Relaxed structures: Al0.375Ga0.625As/Al0.25Ga0.75As0.375P0.625 on GaAs(001)

Each layer is strained to the substrate's lattice, and an alloy is one quasirandom cell.

A superlattice of the two layers (Al14As35Ga34P13), relaxed in r2SCAN:
96
Lattice="7.9917 0 0 0 7.9917 0 0 0 33.1841" pbc="T T T"
Ga 3.998 0.035 0.703
Al 7.99 0.001 0.734
Ga 3.998 3.963 0.741
Ga 7.991 3.994 0.763
As 2.004 0.009 2.134
As 5.987 0.007 2.137
As 2.005 3.985 2.161
As 5.988 3.986 2.162
Ga 2.009 5.996 3.548
Al 2.001 1.992 3.569
Al 5.991 1.992 3.57
Ga 5.983 5.996 3.55
As 0 1.992 4.974
As 3.996 1.993 4.979
As 0 5.997 4.961
As 3.995 5.999 4.978
Al 3.996 0.001 6.394
Al 0 3.997 6.373
Ga 3.996 3.997 6.388
Al 0 7.988 6.384
As 1.994 3.997 7.793
As 5.998 3.997 7.793
As 1.996 7.989 7.794
As 5.996 7.989 7.794
Ga 1.999 1.998 9.207
Ga 5.993 1.998 9.207
Ga 1.999 5.992 9.208
Ga 5.993 5.993 9.208
As 0 1.992 10.618
As 3.996 1.995 10.62
As 0 5.997 10.615
As 3.996 5.997 10.616
Ga 0 3.998 12.015
Ga 3.996 4 12.021
Al 0 7.987 12.031
Ga 3.996 7.987 12.037
As 1.994 0 13.449
As 5.998 0 13.448
As 1.996 3.996 13.427
As 5.996 3.995 13.426
Al 2 2.009 14.845
Al 5.991 2.008 14.846
Ga 5.999 5.982 14.849
Ga 1.992 5.982 14.85
As 0 2.02 16.246
As 3.996 2.02 16.248
As 3.996 5.975 16.248
As 7.99 5.977 16.27
Ga 0.001 0.013 17.635
Ga 3.994 7.99 17.618
Ga 3.996 3.999 17.695
Ga 7.991 3.986 17.709
As 2.006 0.008 19.028
As 5.985 0.007 19.024
P 2.005 3.989 19.025
P 5.985 3.989 19.024
Al 2.037 2.046 20.399
Ga 5.949 2.045 20.399
Ga 1.997 5.946 20.365
Ga 5.993 5.946 20.365
As 0 2.011 21.768
P 3.994 2.015 21.752
As 3.996 5.98 21.767
As 7.989 5.981 21.775
Ga 3.998 0.053 23.11
Ga 3.998 3.946 23.135
Al 7.99 0.003 23.161
Al 7.991 3.992 23.182
P 2.014 0.014 24.455
P 5.977 0.014 24.454
P 2.013 3.982 24.46
P 5.978 3.982 24.459
Ga 2.052 5.989 25.748
Ga 5.939 5.989 25.747
Al 2.006 2.003 25.788
Ga 5.987 2.003 25.793
P 0.001 2.012 27.095
P 3.997 2.009 27.101
P 3.997 5.982 27.104
As 7.99 5.983 27.103
Ga 3.997 0 28.383
Ga 0.001 0.054 28.425
Ga 3.999 3.993 28.443
Ga 7.991 3.944 28.487
As 2.015 0.017 29.804
As 5.98 0.014 29.801
P 2.015 3.977 29.787
P 5.979 3.978 29.788
Ga 2 5.94 31.119
Ga 5.993 5.939 31.121
Ga 5.936 2.049 31.179
Al 2.056 2.051 31.179
As 0.001 2.012 32.527
As 0.001 5.977 32.528
As 3.996 5.975 32.528
P 3.996 2.02 32.552
